Relaxed structures: amorphous In57Ga21Zn13Hf9 oxide

A learned potential made each cell by melting and quenching, and DFT then relaxed it at 0 K.

A cell of the glass, with its volume free (Ga8Hf4In22O58Zn5), relaxed in r2SCAN+rVV10:
97
Lattice="10.7681 0 0 0 10.7681 0 0 0 10.7681" pbc="T T T"
O 1.68 4.315 0.142
O 10.606 1.305 0.167
O 4.271 5.491 0.28
O 6.983 4.018 0.515
O 9.415 9.233 0.52
In 4.146 10.648 0.478
O 7.767 0.999 0.758
In 3.281 3.124 1.033
O 4.97 1.827 1.113
In 7.507 8.359 1.058
O 9.504 3.822 1.235
O 1.699 7.012 1.251
In 0.043 5.526 1.435
In 0.727 9.345 1.359
O 6.548 6.494 1.521
O 5.79 9.789 1.752
O 2.725 10.011 1.839
In 10.407 2.124 2.105
O 8.997 6.445 2.197
Hf 7.804 4.78 2.28
Zn 4.854 5.898 2.339
O 1.719 2.484 2.418
In 7.125 0.492 2.718
O 3.799 4.293 2.672
O 0.38 0.193 2.815
O 8.061 9.121 2.951
O 0.26 8.327 3.192
O 6.65 2.536 3.297
In 2.419 0.614 3.416
O 0.837 5.363 3.438
In 1.991 7.138 3.381
O 8.939 1.377 3.495
Ga 9.273 7.825 3.451
O 4.061 7.159 3.589
In 5.215 8.897 3.561
O 8.954 4.049 3.787
O 6.397 5.134 3.769
In 2.102 3.799 4.086
In 5.012 3.582 4.318
O 3.573 2.031 4.507
O 3.812 10.09 4.483
In 10.178 0.192 4.697
O 6.552 10.708 4.728
Hf 7.941 2.67 4.912
O 6.441 7.966 4.949
O 9.191 6.744 4.976
O 0.471 3.017 5.198
Zn 10.193 4.813 5.152
O 3.48 4.726 5.355
In 7.237 6.1 5.439
O 2.015 7.723 5.396
O 1.385 0.418 5.474
Zn 4.955 0.878 5.481
O 9.36 9.279 5.517
Ga 7.468 9.365 5.666
O 6.068 2.622 5.989
O 8.831 1.289 6.133
In 3.902 6.559 6.08
In 10.754 7.726 6.143
O 8.178 4.289 6.212
In 2.721 9.64 6.199
Ga 1.197 2.014 6.548
O 0.291 5.717 6.667
O 5.722 5.78 6.839
O 4.219 0.125 7.18
O 3.81 8.175 7.432
O 7.115 8.953 7.419
In 6.639 3.974 7.634
O 1.14 9.086 7.552
O 2.377 2.758 7.738
O 0.183 1.292 7.944
Ga 9.111 1.388 7.939
O 9.819 7.621 8.178
In 4.015 1.755 8.472
Zn 7.913 7.463 8.492
In 5.415 9.374 8.497
Hf 0.163 5.777 8.662
O 10.447 3.867 8.839
Ga 10.478 9.288 8.824
O 7.947 2.431 8.95
O 7.6 5.456 8.909
Ga 2.427 8.439 8.933
O 9.057 10.492 8.886
O 5.311 3.279 9.106
O 2.015 6.581 9.083
O 5.54 0.493 9.585
In 1.031 2.442 9.557
O 6.652 7.977 9.916
O 3.867 9.049 9.902
Zn 8.883 4.203 10.045
O 1.062 9.21 10.069
O 2.842 1.607 10.288
In 6.114 5.871 10.292
O 9.959 6.061 10.377
Hf 6.44 2.18 10.51
Ga 9.172 0.189 10.694
Ga 2.57 5.978 10.75

A cell of the glass, with its volume free (Ga9Hf3In23O59Zn5), relaxed in r2SCAN+rVV10:
99
Lattice="10.8653 0 0 0 10.8653 0 0 0 10.8653" pbc="T T T"
In 8.383 8.457 0.239
O 6.031 9.357 0.398
O 3.737 3.77 0.507
Zn 7.986 4.114 0.631
O 10.463 7.918 0.684
O 2.478 8.832 0.671
O 1.172 3.358 0.784
O 10.512 1.073 0.952
O 4.422 6.702 1.238
O 2.968 1.123 1.267
O 9.793 5.077 1.297
O 8.326 10.296 1.409
O 5.853 1.254 1.458
O 6.362 4.587 1.49
In 10.322 3.091 1.938
In 2.392 6.842 1.852
Zn 6.203 6.456 2.09
O 7.823 7.563 2.109
Zn 10.044 10.436 2.144
O 8.374 2.704 2.164
In 2.713 3.194 2.342
Hf 6.406 10.419 2.254
In 2.694 10.161 2.372
In 9.657 6.685 2.668
O 4.666 9.567 2.835
In 6.478 2.773 2.942
O 0.617 9.835 3.098
O 3.02 5.191 3.158
O 0.733 6.409 3.19
O 0.855 3.062 3.477
O 4.327 2.924 3.714
O 2.767 7.94 3.786
O 6.745 0.774 3.897
O 5.446 6.727 3.94
O 2.675 0.45 4.084
Ga 4.632 4.958 4.158
O 6.407 4.33 4.385
Ga 4.54 8.378 4.351
O 8.815 6.081 4.474
Ga 2.053 6.337 4.559
O 6.433 9.05 4.673
In 1.097 10.321 5.087
Ga 0.551 2.866 5.235
In 7.212 7.198 5.152
In 3.883 1.544 5.346
Ga 6.799 10.698 5.5
O 3.529 5.486 5.641
O 0.014 1.15 5.727
O 0.975 6.407 6.124
O 2.169 2.834 6.187
O 3.96 8.371 6.179
O 10.258 3.744 6.329
In 9.82 5.748 6.269
In 6.779 4.106 6.379
O 8.384 10.414 6.365
O 5.28 0.319 6.478
O 2.503 0.219 6.646
Zn 9.149 1.324 6.597
O 7.477 2.208 6.657
O 4.818 3.106 6.728
O 6.159 6.144 6.75
O 0.274 9.207 6.666
Ga 3.257 4.115 6.914
O 8.613 7.395 6.867
Ga 1.125 7.725 7.383
In 4.311 6.831 7.589
O 8.346 4.771 7.727
In 3.747 9.934 7.703
In 1.237 1.344 7.771
In 9.254 9.197 7.812
In 5.997 1.748 8.088
O 3.044 5.271 8.284
O 10.131 1.707 8.373
Ga 9.583 3.538 8.497
In 7.344 6.561 8.54
O 2.426 8.258 8.587
O 5.041 8.708 8.713
O 10.772 7.502 8.839
O 7.405 0.497 9.135
O 0.099 4.647 9.092
O 7.624 8.634 9.116
O 2.342 2.457 9.162
O 4.723 0.37 9.255
O 1.54 10.686 9.439
O 5.418 6.304 9.477
Ga 6.266 9.969 9.49
O 5.753 3.118 9.621
O 9.919 9.868 9.791
In 2.183 4.401 9.996
Hf 0.93 8.876 10.093
O 8.839 3.067 10.167
In 9.037 0.959 10.283
O 8.426 6.337 10.292
Hf 10.416 6.024 10.439
In 4.453 8.021 10.613
Zn 5.288 4.779 10.67
In 1.422 1.413 10.784
In 4.554 1.857 10.79
O 1.588 6.273 10.851

A cell of the glass, with its volume free (Ga8Hf4In22O58Zn5), relaxed in r2SCAN+rVV10:
97
Lattice="10.7213 0 0 0 10.7213 0 0 0 10.7213" pbc="T T T"
O 8.943 4.943 0.098
O 7.729 7.214 0.083
O 10.662 2.742 0.245
Zn 3.985 2.866 0.356
Zn 5.451 5.58 0.407
O 4.83 9.551 0.422
O 2.778 1.095 0.658
Zn 8.685 3.176 0.69
O 0.074 0.18 0.877
O 10.612 7.744 1.073
In 3.459 7.903 1.057
Ga 1.176 1.872 1.335
Ga 1.353 5.009 1.336
In 6.747 8.492 1.52
O 7.64 10.398 1.503
In 9.134 6.388 1.592
Ga 0.834 9.274 1.572
O 5.305 1.284 1.745
O 2.254 3.415 1.712
O 5.297 6.974 1.719
O 4.933 4.219 1.754
Ga 3.922 10.681 1.911
O 2.388 6.361 2.05
O 2.579 9.389 2.332
O 8.247 2.411 2.391
In 9.393 0.471 2.522
O 10.593 5.001 2.498
O 0.385 1.696 3.023
O 8.17 7.644 2.993
In 4.06 2.882 3.067
O 5.422 9.45 3.133
In 6.533 0.497 3.322
O 3.299 1.046 3.418
In 5.056 5.75 3.422
O 0.066 9.663 3.355
O 7.114 5.1 3.485
Ga 7.504 3.332 3.786
In 10.701 3.46 4.052
In 1.991 6.411 4.077
O 3.848 7.269 4.224
O 8.351 0.381 4.309
O 5.925 2.409 4.337
In 1.646 0.239 4.368
O 3.634 4.459 4.382
Ga 7.838 6.546 4.466
O 8.863 3.451 5.034
Hf 4.879 8.813 5.043
O 1.015 4.899 5.142
In 10.008 8.728 5.104
O 6.214 6.964 5.225
O 3.209 9.785 5.26
O 9.38 6.619 5.362
O 1.205 2.155 5.488
O 1.082 7.565 5.537
O 5.925 10.622 5.62
Ga 5.346 1.583 6.018
In 2.57 3.684 6.059
O 0.645 10.129 6.125
Zn 7.944 0.193 6.218
O 8.374 9.054 6.325
In 0.038 6.002 6.835
In 2.264 8.816 6.846
Zn 0.313 1.141 6.898
O 4.012 2.479 6.874
In 8.335 3.159 7.023
Ga 5.758 6.384 6.971
O 4.538 7.964 6.97
O 6.538 2.178 7.302
O 9.168 1.254 7.394
O 6.966 4.838 7.378
O 4.319 5.221 7.424
O 1.542 4.577 7.677
O 1.613 7.239 8.129
O 9.537 4.385 8.171
O 3.393 9.946 8.238
Hf 5.292 3.476 8.397
O 6.675 7.23 8.394
In 8.253 8.717 8.353
O 9.532 6.932 8.452
O 0.932 1.49 8.771
Hf 2.927 5.755 8.841
In 5.027 8.76 8.947
O 10.005 9.538 9.126
O 6.733 9.956 9.08
In 0.491 3.68 9.244
Hf 7.95 5.691 9.205
In 2.322 0.127 9.639
In 9.761 0.775 9.636
O 3.515 4 9.566
O 5.059 1.942 9.697
In 0.306 7.761 9.742
O 6.313 4.587 9.811
O 4.108 6.974 9.938
O 8.108 1.829 10.149
O 1.255 5.492 10.252
In 6.425 0.676 10.611
O 1.869 8.968 10.575

A cell of the glass, with its volume free (Ga9Hf3In23O59Zn5), relaxed in r2SCAN+rVV10:
99
Lattice="10.7591 0 0 0 10.7591 0 0 0 10.7591" pbc="T T T"
In 0.845 1.983 0.204
In 2.446 8.745 0.279
Ga 9.889 10.078 0.415
Ga 8.017 7.213 0.487
O 9.414 5.935 0.61
O 7.165 4.318 0.673
O 9.933 3.013 0.875
O 5.827 1.505 1.056
O 1.5 4.899 1.177
O 3.99 9.977 1.207
O 9.371 8.501 1.326
Ga 5.389 8.669 1.282
O 2.661 1.668 1.352
Ga 0.059 7.215 1.453
O 4.647 4.292 1.693
O 10.652 0.315 1.78
O 8.044 1.612 1.759
O 4.408 7.312 2.042
Ga 7.368 3.328 2.168
O 1.521 8.4 2.192
O 6.764 9.55 2.162
In 2.786 3.755 2.335
In 10.465 4.517 2.263
O 7.299 6.836 2.277
Ga 6.684 0.559 2.603
Zn 3.517 0.631 2.827
In 5.587 5.731 2.998
Hf 9.686 1.623 3.059
O 0.673 2.753 3.052
O 10.548 6.364 3.058
In 8.124 8.403 3.344
Zn 0.73 9.87 3.35
O 8.885 3.592 3.415
In 2.951 7.456 3.546
O 6.368 3.782 3.617
O 5.344 0.789 3.88
O 3.245 2.5 3.935
O 3.621 5.411 3.924
O 8.091 0.571 4.037
O 10.027 8.786 4.212
O 2.36 10.612 4.188
O 10.558 0.752 4.709
O 4.36 8.621 4.689
In 5.062 2.724 4.819
Zn 10.68 6.978 4.877
In 1.434 2.119 4.951
O 6.599 5.963 4.992
In 8.072 4.391 5.257
O 1.801 7.108 5.253
O 7.4 8.991 5.28
O 1.165 4.175 5.431
Ga 3.536 10.075 5.505
In 6.717 0.32 5.69
In 9.472 10.017 5.8
In 3.032 5.143 5.936
In 5.799 7.637 5.876
O 6.846 2.593 6.042
O 9.531 5.883 5.962
O 4.815 0.248 6.562
O 4.348 3.538 6.613
O 1.864 1.487 6.827
O 9.362 3.333 6.79
O 4.143 6.669 6.949
Hf 0.053 4.727 7.048
Zn 2.357 7.664 7.064
O 2.777 9.512 7.117
O 8.191 0.143 7.268
O 10.649 9.318 7.349
O 2.078 4.481 7.802
O 5.847 8.639 7.751
In 6.196 3.391 7.852
Zn 9.189 1.799 8.01
O 1.002 6.599 7.971
In 3.025 2.621 8.125
In 1.201 10.751 8.144
Ga 4.377 10.033 8.278
In 7.434 9.464 8.84
O 6.335 5.227 8.861
In 5.02 6.989 8.929
In 10.569 7.917 8.941
O 3.082 0.547 9.057
O 10.505 4.609 9.091
O 10.706 1.353 9.152
O 7.744 2.55 9.241
O 4.844 2.723 9.344
O 5.851 0.07 9.423
O 8.611 7.841 9.43
O 3.733 8.613 9.444
Hf 1.72 5.206 9.791
O 3.655 5.75 9.93
O 2.193 3.219 10.005
O 0.653 9.65 10.129
In 8.857 4.189 10.204
O 8.391 10.65 10.321
Ga 7.103 1.231 10.444
In 5.196 4.423 10.541
O 1.049 7.11 10.601
O 6.304 7.844 10.606
In 4.143 1.078 10.73

A cell of the glass, with its volume free (Ga8Hf4In24O62Zn6), relaxed in r2SCAN+rVV10:
104
Lattice="11.0486 0 0 0 11.0486 0 0 0 11.0486" pbc="T T T"
O 8.188 0.423 0.118
In 10.22 0.704 0.309
O 5.967 1.635 0.292
Ga 2.974 9.628 0.533
O 4.786 9.187 0.564
In 10.553 4.308 0.751
O 8.694 5.385 0.773
Zn 0.344 8.623 0.781
O 0.213 6.447 0.872
O 3.486 0.393 1.023
O 5.857 6.844 1.152
In 1.947 1.671 1.391
O 9.543 8.33 1.437
O 1.352 3.645 1.496
In 6.83 4.917 1.622
Ga 4.034 6.114 1.571
O 7.819 2.955 1.849
O 1.67 9.453 1.875
In 6.987 0.923 2.1
O 0.039 0.945 2.155
O 4.783 4.548 2.158
O 6.947 9.935 2.424
O 3.397 7.463 2.546
Zn 10.223 6.616 2.602
In 5.28 8.729 2.561
Zn 8.507 8.968 2.907
O 10.236 4.59 2.992
O 2.758 2.061 3.366
O 5.439 1.499 3.46
In 1.123 3.787 3.558
O 7.299 4.768 3.686
Hf 2.092 8.562 3.725
O 8.372 1.359 3.782
Hf 8.809 3.34 3.839
In 4.351 3.516 3.83
O 3.926 9.818 3.809
Ga 3.835 0.599 3.915
O 0.405 7.472 3.944
In 10.564 0.398 4.131
O 8.791 7.067 4.098
O 5.855 7.601 4.165
O 9.469 9.692 4.342
O 2.678 4.674 4.548
O 10.852 2.563 4.614
Ga 7.135 6.375 4.592
O 1.345 10.31 4.612
Zn 6.666 1.799 5.02
Ga 10.208 7.324 5.326
O 2.832 7.573 5.4
O 5.412 3.251 5.588
Zn 4.708 8.221 5.592
O 3.725 0.897 5.763
O 8.223 3.266 5.826
In 8.435 10.003 6.1
O 10.116 0.482 6.271
In 2.113 5.768 6.298
O 10.991 5.875 6.272
O 6.553 6.074 6.285
O 7.142 0.618 6.423
Zn 0.477 2.344 6.426
In 2.209 10.625 6.442
O 6.609 8.997 6.697
O 9.376 8.179 6.76
In 3.881 2.723 6.959
O 3.924 9.441 7.003
O 2.005 3.641 7.106
In 6.81 4.204 7.218
In 8.848 1.722 7.36
In 5.518 10.75 7.384
O 1.502 1.077 7.817
O 10.419 3.078 7.865
In 7.035 7.338 7.881
O 1.272 9.445 7.943
O 4.856 4.349 7.956
In 10.142 5.197 8.095
O 2.331 6.47 8.245
O 4.668 1.38 8.28
O 8.123 5.598 8.432
In 10.363 8.988 8.423
O 8.798 10.466 8.416
In 3.194 8.327 8.626
O 7.501 2.617 8.656
O 5.171 7.424 9.033
In 1.351 2.887 9.083
O 10.457 7.095 9.282
Ga 1.346 10.883 9.296
O 5.905 10.526 9.471
O 3.109 10.43 9.719
O 0.403 4.597 9.784
In 4.493 4.393 9.932
Ga 7.655 10.273 9.855
O 3.304 2.664 10.15
O 7.559 8.345 10.067
Hf 4.475 0.905 10.244
In 1.485 6.318 10.21
O 10.943 9.989 10.297
O 1.006 1.315 10.479
O 2.165 8.247 10.535
Hf 7.603 2.688 10.66
O 6.405 4.3 10.676
Ga 5.758 7.949 10.671
O 9.618 2.694 10.843
In 9.097 7.091 10.856
O 3.354 5.699 10.989

A cell of the glass, with its volume free (Ga8Hf4In22O58Zn5), relaxed in r2SCAN+rVV10:
97
Lattice="10.7396 0 0 0 10.7396 0 0 0 10.7396" pbc="T T T"
O 4.558 10.113 0.022
In 3.927 3.548 0.213
Ga 7.768 5.264 0.319
O 1.426 6.769 0.621
Ga 8.347 8.533 0.955
In 0.079 4.175 1.104
O 4.008 7.429 1.151
Ga 8.038 2.605 1.341
O 2.2 1.372 1.366
O 6.948 1.163 1.488
O 2.164 4.171 1.467
O 7.648 6.811 1.472
In 3.199 10.252 1.586
O 4.776 4.668 1.798
O 9.728 2.581 2.017
O 7.485 4.288 2.095
In 5.806 7.448 2.27
Zn 0.579 7.559 2.282
O 9.67 8.638 2.258
In 3.161 5.883 2.416
O 6.923 9.242 2.384
O 10.422 5.519 2.733
Zn 2.199 2.694 2.826
O 1.845 9.211 2.769
O 4.252 0.072 3.308
In 5.716 3.719 3.326
In 6.3 0.333 3.378
In 8.516 5.581 3.497
O 1.835 6.765 3.734
O 4.497 6.868 3.828
In 8.342 8.718 3.931
Zn 0.591 10.164 3.92
O 6.946 2.202 4.053
In 9.624 2.585 4.113
O 3.741 3.022 4.078
O 0.892 3.187 4.145
O 7.164 7.005 4.168
O 10.006 0.682 4.448
In 3.064 8.419 4.644
In 0.835 5.182 4.651
O 8.533 4.065 5.006
O 10.054 9.006 4.993
O 7.291 10.197 5.034
In 3.42 1.198 5.077
O 5.792 4.719 5.132
O 2.137 10.309 5.29
O 9.964 6.246 5.391
Ga 5.72 6.73 5.535
O 4.98 8.603 5.625
Zn 3.942 4.305 5.823
O 5.283 1.01 5.968
In 6.718 2.74 6.165
In 9.12 10.691 6.202
O 2.142 4.896 6.302
O 1.927 7.87 6.442
In 10.603 7.877 6.577
In 8.787 5.226 6.827
Hf 5.981 9.945 6.77
O 4.392 6.15 6.902
O 8.432 1.702 7.014
O 2.374 1.842 6.955
O 7.039 6.552 6.985
O 4.907 3.404 7.338
O 7.905 9.33 7.329
Ga 2.699 6.567 7.496
O 10.569 9.848 7.543
In 1.761 10.551 7.451
O 10.188 3.774 7.659
In 1.475 3.662 7.929
O 7.479 3.919 7.869
O 3.772 10.363 7.873
O 9.488 6.897 8.051
In 4.27 1.694 8.32
In 5.726 5.183 8.29
O 5.697 8.495 8.314
O 6.127 0.54 8.404
Hf 7.621 7.901 8.715
Hf 8.897 2.662 8.838
O 1.569 5.711 8.763
O 2.949 7.88 9.042
Ga 4.248 9.152 9.21
O 2.606 2.682 9.477
Zn 9.983 10.237 9.468
O 1.168 10.733 9.621
O 6.955 6.184 9.682
O 8.565 0.833 9.786
O 4.132 5.26 9.774
In 0.02 6.757 9.764
O 10.7 2.756 10.112
O 9.456 8.416 10.096
Hf 6.519 0.398 10.342
O 5.153 2.054 10.28
Ga 1.37 1.602 10.44
O 7.8 3.405 10.424
Ga 3.069 6.653 10.399
O 7.134 9.173 10.395
O 9.597 5.359 10.696
